Relaxed surfaces of PtAs (P-3m1)

Miller indices refer to the conventional cell with roughly a = 3.9 Å, c = 6.1 Å. A slab's termination, or an adsorbate's site, needn't be the most stable one. Unless it was free, the lattice is the bulk crystal's, which may come from another functional.

A (0001) slab (6 As and 6 Pt atoms), relaxed in r2SCAN:
12
Lattice="3.8367 0 0 -1.9184 3.3227 0 0 0 29.9618" pbc="T T F"
As 0 0 7.171
Pt 1.918 1.108 8.039
Pt 0 2.215 9.697
As 0 0 10.699
As 0 0 13.194
Pt 1.918 1.108 14.145
Pt 0 2.215 15.817
As 0 0 16.767
As 0 0 19.263
Pt 1.918 1.108 20.264
Pt 0 2.215 21.923
As 0 0 22.791
